Relaxed structures from a DFT study of C on Ge's site at the 30° Shockley partial in Ge (Fd-3m)

They can include metastable forms and reference structures, such as a clean host or a free molecule. Learned potentials proposed many of the starting structures, and made any amorphous part.

The defect in the dipole's cell (CGe575), relaxed in r2SCAN:
576
Lattice="21.4749 -19.7064 0.976 20.3655 19.7064 -0.8394 0 0 16.0607" pbc="T T T"
Ge 12.513 9.423 -0.336
Ge 28.773 10.25 -0.283
Ge 17.225 6.145 -0.162
Ge 26.497 6.961 -0.192
Ge 26.473 9.411 -0.199
Ge 14.853 10.237 -0.213
Ge 14.879 12.708 -0.189
Ge 21.95 2.86 -0.053
Ge 17.281 3.686 -0.093
Ge 24.256 3.686 -0.082
Ge 24.192 6.14 -0.137
Ge 19.547 6.962 -0.134
Ge 19.524 9.421 -0.15
Ge 21.845 10.236 -0.146
Ge 21.85 12.695 -0.115
Ge 17.215 13.529 -0.128
Ge 24.166 13.513 -0.143
Ge 17.27 15.994 -0.052
Ge 24.201 15.971 -0.075
Ge 19.612 16.814 -0.022
Ge 19.748 -0.42 0.086
Ge 15.2 0.401 0.073
Ge 22.047 0.403 0.064
Ge 12.935 -0.435 0.153
Ge 12.97 -2.907 0.286
Ge 26.897 -2.858 0.265
Ge 29.333 -6.94 0.424
Ge 10.751 -6.315 0.457
Ge 31.667 -6.078 0.525
Ge 10.743 -3.906 0.459
Ge 31.677 -3.576 0.462
Ge 8.41 -7.026 0.583
Ge 6.139 -2.898 0.702
Ge 34.045 -2.802 0.869
Ge 6.199 -0.412 0.878
Ge 3.943 0.427 0.977
Ge 41.278 -0.418 1.106
Ge 38.989 0.422 1.166
Ge 4.224 2.886 1.204
Ge 34.267 -0.34 1.321
Ge 6.595 3.686 1.283
Ge 34.558 3.768 1.398
Ge 6.645 6.154 1.368
Ge 34.579 6.198 1.533
Ge 8.995 6.94 1.579
Ge 11.346 10.273 1.64
Ge 32.261 3.013 1.714
Ge 13.712 6.135 1.748
Ge 29.961 7.007 1.667
Ge 29.948 9.443 1.689
Ge 9.599 -0.66 1.795
Ge 11.432 2.807 1.755
Ge 13.755 3.668 1.834
Ge 27.753 3.702 1.837
Ge 27.672 6.154 1.802
Ge 16.041 6.959 1.83
Ge 16.028 9.425 1.809
Ge 25.314 10.226 1.818
Ge 25.312 12.677 1.845
Ge 18.463 2.861 1.938
Ge 25.448 2.869 1.915
Ge 20.777 3.682 1.943
Ge 20.714 6.139 1.883
Ge 23.028 6.956 1.871
Ge 23.002 9.411 1.859
Ge 18.357 10.243 1.854
Ge 18.37 12.707 1.884
Ge 20.698 13.521 1.903
Ge 30.097 -0.387 2.02
Ge 25.56 0.413 2.018
Ge 20.746 15.98 1.977
Ge 23.07 16.808 1.957
Ge 21.031 -15.986 2.149
Ge 16.289 -0.424 2.134
Ge 23.259 -0.415 2.06
Ge 11.748 0.378 2.134
Ge 18.589 0.405 2.092
Ge 18.685 -16.812 2.157
Ge 21.128 -13.529 2.244
Ge 21.072 -3.69 2.208
Ge 16.422 -2.882 2.224
Ge 23.385 -2.87 2.212
Ge 16.521 -12.693 2.299
Ge 23.457 -12.711 2.261
Ge 16.525 -10.244 2.329
Ge 23.476 -10.248 2.293
Ge 18.835 -9.422 2.291
Ge 25.807 -9.433 2.342
Ge 18.813 -6.968 2.278
Ge 25.799 -6.968 2.322
Ge 14.174 -6.177 2.342
Ge 21.127 -6.147 2.267
Ge 14.13 -3.721 2.289
Ge 28.089 -3.677 2.318
Ge 11.912 -9.505 2.431
Ge 28.128 -6.144 2.403
Ge 9.582 -3.019 2.433
Ge 30.409 -2.815 2.396
Ge 32.243 0.657 2.355
Ge 30.492 -10.278 2.51
Ge 11.892 -7.055 2.465
Ge 32.842 -6.944 2.57
Ge 7.255 -6.22 2.61
Ge 7.275 -3.781 2.655
Ge 35.188 -6.151 2.779
Ge 7.574 0.37 2.802
Ge 35.234 -3.679 2.864
Ge 37.605 -2.89 2.948
Ge 2.819 -0.425 2.976
Ge 0.532 0.417 3.036
Ge 37.888 -0.433 3.173
Ge 35.634 0.408 3.262
Ge 7.792 2.82 3.273
Ge 35.69 2.891 3.397
Ge 10.174 6.079 3.624
Ge 33.432 7.004 3.563
Ge 10.167 3.581 3.687
Ge 31.103 3.892 3.689
Ge 31.092 6.296 3.69
Ge 12.509 6.939 3.726
Ge 12.513 9.425 3.679
Ge 28.793 10.234 3.728
Ge 26.509 6.965 3.819
Ge 26.481 9.416 3.813
Ge 14.849 10.248 3.802
Ge 14.868 12.724 3.83
Ge 14.953 2.851 3.886
Ge 28.877 2.893 3.863
Ge 17.278 3.677 3.926
Ge 24.273 3.684 3.925
Ge 17.22 6.139 3.855
Ge 24.203 6.14 3.875
Ge 19.542 6.959 3.883
Ge 19.524 9.42 3.866
Ge 21.846 10.236 3.87
Ge 21.857 12.697 3.899
Ge 17.21 13.523 3.899
Ge 24.177 13.514 3.871
Ge 24.221 15.974 3.935
Ge 28.909 0.423 3.999
Ge 21.965 2.864 3.957
Ge 17.263 15.984 3.983
Ge 19.6 16.81 4.002
Ge 19.8 -0.414 4.089
Ge 26.645 -0.412 4.08
Ge 15.076 0.397 4.122
Ge 22.1 0.409 4.066
Ge 22.179 -16.815 4.156
Ge 17.621 -15.977 4.222
Ge 24.53 -15.988 4.186
Ge 17.597 -3.697 4.232
Ge 24.563 -3.695 4.245
Ge 19.9 -2.87 4.204
Ge 12.768 -0.462 4.231
Ge 17.666 -13.521 4.289
Ge 24.611 -13.527 4.273
Ge 19.981 -12.701 4.263
Ge 26.953 -12.718 4.34
Ge 19.992 -10.243 4.295
Ge 15.369 -9.426 4.346
Ge 22.312 -9.426 4.298
Ge 15.348 -6.977 4.339
Ge 22.293 -6.968 4.284
Ge 17.652 -6.151 4.286
Ge 24.615 -6.154 4.313
Ge 12.973 -2.911 4.307
Ge 26.878 -2.861 4.285
Ge 13.072 -10.273 4.428
Ge 26.982 -10.246 4.365
Ge 29.334 -6.947 4.438
Ge 29.323 -9.432 4.487
Ge 10.708 -6.195 4.474
Ge 31.672 -6.091 4.537
Ge 10.688 -3.728 4.486
Ge 31.687 -3.595 4.473
Ge 8.409 -7.027 4.597
Ge 6.182 -2.927 4.708
Ge 6.391 -0.459 4.824
Ge 34.075 -2.845 4.877
Ge 4.086 0.406 4.941
Ge 32.31 0.644 4.922
Ge 41.219 -0.425 5.173
Ge 38.933 0.415 5.247
Ge 4.225 2.877 5.205
Ge 34.448 -0.41 5.253
Ge 6.596 3.675 5.277
Ge 6.651 6.146 5.372
Ge 34.588 3.772 5.478
Ge 34.594 6.207 5.544
Ge 32.293 2.995 5.594
Ge 8.998 6.937 5.589
Ge 29.953 7.021 5.735
Ge 29.944 9.455 5.735
Ge 11.343 10.273 5.657
Ge 11.402 2.787 5.783
Ge 13.701 6.123 5.766
Ge 27.663 6.158 5.827
Ge 16.034 6.951 5.844
Ge 16.026 9.419 5.818
Ge 25.317 10.221 5.834
Ge 30.269 -0.363 5.927
Ge 13.738 3.649 5.853
Ge 27.711 3.705 5.869
Ge 20.719 6.139 5.896
Ge 23.033 6.953 5.883
Ge 23.004 9.408 5.872
Ge 18.356 10.237 5.871
Ge 18.375 12.701 5.902
Ge 25.309 12.671 5.866
Ge 20.703 13.519 5.916
Ge 18.476 2.863 5.952
Ge 25.422 2.868 5.951
Ge 20.791 3.683 5.958
Ge 20.754 15.979 5.989
Ge 23.081 16.809 5.965
Ge 16.329 -0.423 6.1
Ge 23.231 -0.417 6.111
Ge 18.62 0.408 6.075
Ge 25.522 0.413 6.085
Ge 18.737 -16.818 6.217
Ge 21.061 -15.984 6.195
Ge 21.068 -3.691 6.227
Ge 16.429 -2.879 6.231
Ge 23.379 -2.872 6.231
Ge 21.125 -13.525 6.265
Ge 16.531 -12.683 6.313
Ge 23.453 -12.703 6.281
Ge 16.528 -10.235 6.345
Ge 23.478 -10.241 6.311
Ge 18.838 -9.418 6.308
Ge 18.812 -6.964 6.298
Ge 25.806 -6.96 6.337
Ge 21.125 -6.147 6.286
Ge 14.138 -3.719 6.312
Ge 28.104 -3.661 6.329
Ge 11.574 0.349 6.256
Ge 11.9 -9.471 6.441
Ge 25.81 -9.426 6.36
Ge 11.89 -7.036 6.441
Ge 14.181 -6.173 6.353
Ge 28.138 -6.133 6.414
Ge 30.438 -2.799 6.398
Ge 30.491 -10.282 6.524
Ge 32.836 -6.945 6.591
Ge 7.25 -6.228 6.631
Ge 9.554 -3.018 6.583
Ge 7.254 -3.791 6.703
Ge 35.178 -6.148 6.811
Ge 35.219 -3.674 6.911
Ge 2.888 -0.422 6.937
Ge 7.392 0.405 6.925
Ge 37.581 -2.88 6.975
Ge 0.599 0.418 7.013
Ge 37.736 -0.412 7.243
Ge 9.53 -0.661 7.254
Ge 7.757 2.841 7.302
Ge 35.439 0.457 7.364
Ge 35.652 2.919 7.516
Ge 10.165 6.083 7.642
Ge 33.435 7.007 7.572
Ge 10.149 3.587 7.705
Ge 31.159 3.711 7.678
Ge 31.139 6.17 7.691
Ge 12.504 6.938 7.742
Ge 12.513 9.423 7.692
Ge 28.775 10.252 7.75
Ge 26.499 6.959 7.842
Ge 26.476 9.409 7.834
Ge 14.853 10.236 7.814
Ge 14.879 12.706 7.837
Ge 14.968 2.851 7.896
Ge 28.879 2.895 7.874
Ge 17.284 3.686 7.936
Ge 17.226 6.145 7.868
Ge 24.193 6.139 7.896
Ge 19.548 6.961 7.897
Ge 19.525 9.42 7.882
Ge 21.847 10.235 7.885
Ge 21.851 12.694 7.916
Ge 17.214 13.53 7.911
Ge 24.168 13.512 7.887
Ge 29.083 0.448 7.956
Ge 21.961 2.862 7.985
Ge 24.27 3.686 7.961
Ge 17.268 15.996 7.996
Ge 24.202 15.97 7.955
Ge 19.611 16.815 8.013
Ge 19.753 -0.416 8.119
Ge 26.774 -0.409 8.064
Ge 15.201 0.401 8.104
Ge 22.053 0.405 8.097
Ge 22.197 -16.816 8.193
Ge 24.546 -15.991 8.207
Ge 19.892 -2.871 8.223
Ge 12.936 -0.436 8.184
Ge 17.603 -15.977 8.251
Ge 17.656 -13.52 8.312
Ge 24.618 -13.529 8.282
Ge 19.975 -12.702 8.283
Ge 19.993 -10.244 8.311
Ge 22.313 -9.424 8.316
Ge 22.299 -6.965 8.3
Ge 17.642 -6.15 8.305
Ge 24.622 -6.148 8.327
Ge 17.589 -3.695 8.25
Ge 24.57 -3.687 8.258
Ge 12.972 -2.909 8.318
Ge 26.893 -2.862 8.297
Ge 26.961 -12.725 8.35
Ge 13.055 -10.255 8.446
Ge 26.985 -10.251 8.379
Ge 15.364 -9.433 8.365
Ge 15.337 -6.982 8.359
Ge 29.323 -9.432 8.502
Ge 29.329 -6.945 8.455
Ge 10.756 -6.324 8.498
Ge 10.746 -3.913 8.495
Ge 31.673 -3.583 8.496
Ge 8.412 -7.025 8.615
Ge 31.665 -6.084 8.557
Ge 6.141 -2.899 8.732
Ge 34.041 -2.804 8.921
Ge 6.2 -0.413 8.907
Ge 3.943 0.427 9.007
Ge 41.279 -0.418 9.149
Ge 38.991 0.426 9.211
Ge 4.225 2.886 9.232
Ge 6.597 3.684 9.31
Ge 34.274 -0.342 9.408
Ge 6.645 6.153 9.398
Ge 34.561 3.776 9.617
Ge 34.578 6.206 9.564
Ge 8.995 6.939 9.609
Ge 32.256 3.021 9.735
Ge 29.958 7.012 9.697
Ge 29.947 9.447 9.726
Ge 11.345 10.27 9.67
Ge 9.6 -0.662 9.823
Ge 11.433 2.806 9.782
Ge 13.712 6.135 9.777
Ge 27.674 6.153 9.839
Ge 16.028 9.424 9.837
Ge 25.315 10.226 9.849
Ge 13.755 3.668 9.862
Ge 27.764 3.7 9.916
Ge 20.715 6.138 9.915
Ge 16.041 6.959 9.858
Ge 23.029 6.955 9.904
Ge 23.003 9.41 9.89
Ge 18.356 10.243 9.886
Ge 18.371 12.708 9.919
Ge 25.313 12.676 9.875
Ge 20.699 13.522 9.934
Ge 18.464 2.861 9.97
Ge 25.457 2.868 9.973
Ge 20.778 3.681 9.975
Ge 20.747 15.981 10.009
Ge 23.072 16.807 9.988
Ge 23.264 -0.414 10.095
Ge 30.102 -0.387 10.058
Ge 18.589 0.406 10.123
Ge 25.567 0.412 10.055
Ge 21.036 -15.986 10.225
Ge 21.072 -3.689 10.24
Ge 23.386 -2.869 10.245
Ge 16.289 -0.424 10.165
Ge 11.748 0.378 10.162
Ge 18.69 -16.811 10.26
Ge 21.129 -13.528 10.279
Ge 16.522 -12.691 10.341
Ge 23.458 -12.711 10.294
Ge 23.476 -10.248 10.326
Ge 18.836 -9.421 10.322
Ge 18.814 -6.967 10.309
Ge 21.127 -6.146 10.299
Ge 14.13 -3.721 10.324
Ge 28.087 -3.677 10.35
Ge 16.422 -2.882 10.257
Ge 16.526 -10.243 10.362
Ge 25.807 -9.433 10.374
Ge 25.798 -6.968 10.353
Ge 14.175 -6.177 10.379
Ge 28.127 -6.145 10.435
Ge 30.407 -2.817 10.427
Ge 32.242 0.673 10.39
Ge 30.491 -10.28 10.54
Ge 11.914 -9.506 10.508
Ge 11.893 -7.056 10.521
Ge 9.583 -3.02 10.464
Ge 32.841 -6.949 10.601
Ge 7.256 -6.221 10.643
Ge 7.276 -3.782 10.686
Ge 35.191 -6.166 10.809
Ge 7.577 0.37 10.831
Ge 35.236 -3.701 10.894
Ge 37.586 -2.856 10.983
Ge 2.827 -0.426 11.008
Ge 0.543 0.42 11.071
Ge 37.859 -0.383 11.218
Ge 7.797 2.82 11.3
Ge 35.607 0.496 11.375
Ge 33.454 6.919 11.634
Ge 10.17 3.581 11.716
Ge 10.175 6.079 11.654
Ge 31.093 6.298 11.715
Ge 12.514 9.424 11.709
Ge 35.536 3.026 11.77
Ge 31.192 3.901 11.756
Ge 12.51 6.938 11.756
Ge 26.479 9.417 11.846
Ge 14.852 10.244 11.832
Ge 28.79 10.232 11.764
Ge 14.95 2.851 11.915
Ge 28.945 2.894 11.933
Ge 17.218 6.139 11.885
Ge 24.204 6.139 11.908
Ge 19.541 6.958 11.913
Ge 26.51 6.967 11.854
Ge 19.523 9.419 11.895
Ge 21.845 10.237 11.9
Ge 14.872 12.717 11.86
Ge 21.857 12.696 11.928
Ge 17.207 13.538 11.927
Ge 24.177 13.514 11.9
Ge 28.926 0.426 12.042
Ge 21.96 2.862 11.992
Ge 17.274 3.678 11.955
Ge 24.267 3.683 11.965
Ge 17.253 16.006 12.011
Ge 24.222 15.973 11.965
Ge 19.598 16.814 12.032
Ge 19.798 -0.417 12.12
Ge 26.657 -0.408 12.117
Ge 22.097 0.406 12.097
Ge 22.211 -16.815 12.201
Ge 24.553 -15.987 12.223
Ge 19.897 -2.874 12.236
Ge 15.074 0.398 12.152
Ge 17.549 -15.967 12.322
Ge 17.672 -13.522 12.329
Ge 24.617 -13.526 12.304
Ge 19.986 -12.7 12.295
Ge 19.99 -10.246 12.327
Ge 22.311 -9.426 12.331
Ge 22.293 -6.968 12.316
Ge 17.649 -6.16 12.319
Ge 24.616 -6.151 12.345
Ge 17.595 -3.703 12.264
Ge 24.565 -3.693 12.277
Ge 12.972 -2.909 12.339
Ge 26.882 -2.857 12.317
Ge 12.766 -0.461 12.262
Ge 26.957 -12.716 12.371
Ge 26.984 -10.246 12.396
Ge 15.366 -9.439 12.382
Ge 15.345 -6.987 12.374
Ge 13.09 -10.333 12.494
Ge 29.323 -9.434 12.518
Ge 29.332 -6.95 12.469
Ge 10.704 -6.188 12.515
Ge 10.686 -3.722 12.522
Ge 31.678 -3.608 12.502
Ge 8.408 -7.027 12.632
Ge 31.668 -6.099 12.569
Ge 6.183 -2.927 12.739
Ge 34.066 -2.892 12.9
Ge 6.397 -0.46 12.854
Ge 4.095 0.407 12.971
Ge 32.376 0.715 12.954
Ge 41.225 -0.422 13.204
Ge 4.246 2.876 13.236
Ge 34.434 -0.477 13.277
Ge 38.945 0.433 13.28
Ge 6.611 3.676 13.307
Ge 6.655 6.147 13.402
C 34.568 3.779 13.522
Ge 32.613 3.101 13.593
Ge 34.586 5.858 13.561
Ge 9.001 6.937 13.62
Ge 11.345 10.271 13.687
Ge 11.402 2.789 13.814
Ge 13.701 6.123 13.797
Ge 29.961 7.012 13.77
Ge 29.944 9.447 13.768
Ge 13.737 3.65 13.883
Ge 27.724 3.705 13.901
Ge 20.717 6.139 13.926
Ge 27.668 6.158 13.858
Ge 16.033 6.951 13.875
Ge 23.03 6.955 13.913
Ge 16.026 9.419 13.851
Ge 23.001 9.409 13.902
Ge 18.355 10.239 13.898
Ge 25.312 10.223 13.865
Ge 18.375 12.703 13.926
Ge 25.307 12.673 13.896
Ge 20.703 13.52 13.945
Ge 30.311 -0.309 13.963
Ge 18.467 2.862 13.981
Ge 25.429 2.866 13.982
Ge 20.78 3.682 13.986
Ge 20.755 15.98 14.016
Ge 23.082 16.809 13.994
Ge 16.326 -0.425 14.13
Ge 23.227 -0.422 14.14
Ge 18.616 0.407 14.104
Ge 25.519 0.41 14.115
Ge 21.083 -15.976 14.224
Ge 18.76 -16.802 14.251
Ge 21.136 -13.519 14.296
Ge 16.473 -12.779 14.343
Ge 23.462 -12.697 14.312
Ge 23.484 -10.235 14.342
Ge 18.807 -9.461 14.339
Ge 18.795 -6.995 14.329
Ge 21.112 -6.165 14.316
Ge 14.136 -3.721 14.343
Ge 21.061 -3.703 14.257
Ge 16.427 -2.882 14.262
Ge 23.374 -2.879 14.262
Ge 11.573 0.352 14.287
Ge 16.486 -10.303 14.375
Ge 25.816 -9.418 14.391
Ge 25.814 -6.949 14.367
Ge 14.179 -6.176 14.384
Ge 28.149 -6.117 14.445
Ge 28.122 -3.638 14.358
Ge 30.461 -2.764 14.426
Ge 11.902 -9.484 14.472
Ge 11.892 -7.044 14.472
Ge 30.493 -10.281 14.555
Ge 32.836 -6.948 14.623
Ge 9.55 -3.008 14.613
Ge 7.247 -6.227 14.663
Ge 7.253 -3.79 14.734
Ge 35.182 -6.161 14.841
Ge 35.22 -3.691 14.935
Ge 37.567 -2.853 15.003
Ge 2.895 -0.423 14.966
Ge 0.609 0.42 15.039
Ge 7.391 0.408 14.957
Ge 35.495 3.032 15.208
Ge 9.528 -0.654 15.288
Ge 37.707 -0.371 15.261
Ge 35.393 0.516 15.318
Ge 7.76 2.843 15.336
Ge 33.46 6.917 15.559
Ge 10.151 3.588 15.738
Ge 31.258 3.7 15.665
Ge 10.165 6.083 15.674
Ge 31.147 6.153 15.728
Ge 12.505 6.938 15.773
Ge 14.966 2.851 15.927
Ge 28.94 2.899 15.871
Ge 29.085 0.453 15.982
Ge 26.774 -0.405 16.091
Ge 22.225 -16.814 16.211
Ge 17.529 -15.971 16.216
Ge 24.565 -15.988 16.231
Ge 17.661 -13.524 16.334
Ge 24.624 -13.527 16.313
Ge 19.978 -12.702 16.31
Ge 19.99 -10.247 16.34
Ge 22.311 -9.425 16.344
Ge 22.298 -6.966 16.329
Ge 17.637 -6.16 16.333
Ge 17.586 -3.702 16.279
Ge 24.573 -3.686 16.287
Ge 19.889 -2.876 16.252
Ge 26.966 -12.722 16.38
Ge 13.071 -10.317 16.443
Ge 26.988 -10.248 16.409
Ge 15.359 -9.448 16.39
Ge 15.333 -6.993 16.386
Ge 24.623 -6.146 16.357
Ge 29.326 -9.428 16.531
